Relaxed structures: Fm-3m CaS(100) on Fd-3m Ge(100)

1 cell of CaS(100) on 1 of Ge(100), with [01-1] along [011]; the film is strained by −0.5% and −0.5% in the plane and +0.4% along its normal. The learned potential PET-MAD placed the film on the substrate, for up to three pairs of terminations. DFT then relaxed up to 6 Å on each side of the interface, with the rest of the substrate held and the rest of the film rigid, and the same atoms of each slab alone.

The interface (7 Ca, 16 Ge, 2 H and 7 S atoms), relaxed in r2SCAN+rVV10:
32
Lattice="4.0008 0 0 0 4.0008 0 0 0 56" pbc="T T F"
H 1.194 2.016 7.378
H 2.812 2.007 7.383
Ge 0.005 2.009 8.323
Ge 0.003 0.008 9.7
Ge 2.004 0.005 11.109
Ge 2.001 2.005 12.53
Ge 0 2 13.947
Ge 0 0 15.361
Ge 2 0 16.776
Ge 2 2 18.19
Ge 0 2 19.605
Ge 0 0 21.019
Ge 2 0 22.434
Ge 2 2 23.848
Ge 0.001 2 25.269
Ge 3.945 4 26.691
Ge 1.932 4 28.151
Ge 2.816 2 29.349
Ca 3.861 4 31.514
S 1.805 2 31.652
S 3.885 0 34.399
Ca 1.887 2 34.437
Ca 3.884 0 37.255
S 1.884 2.001 37.255
S 3.884 0 40.109
Ca 1.884 2.001 40.109
Ca 3.884 0 42.963
S 1.884 2.001 42.963
Ca 1.885 1.999 45.824
S 3.885 4 45.789
Ca 3.887 3.998 48.587
S 1.887 1.998 48.669

The strained slab of Fm-3m CaS(100) alone (7 Ca and 7 S atoms), relaxed in r2SCAN+rVV10:
14
Lattice="4.0008 0 0 0 4.0008 0 0 0 30.24" pbc="T T F"
S 1.881 2 6.557
Ca 3.882 0 6.651
S 3.881 0.001 9.433
Ca 1.881 2.001 9.411
Ca 3.881 0.002 12.266
S 1.881 2.003 12.266
S 3.881 0.002 15.12
Ca 1.881 2.003 15.12
Ca 3.881 0.002 17.973
S 1.881 2.003 17.973
S 3.881 0.002 20.799
Ca 1.882 2.002 20.834
Ca 3.884 4 23.598
S 1.884 2.001 23.679
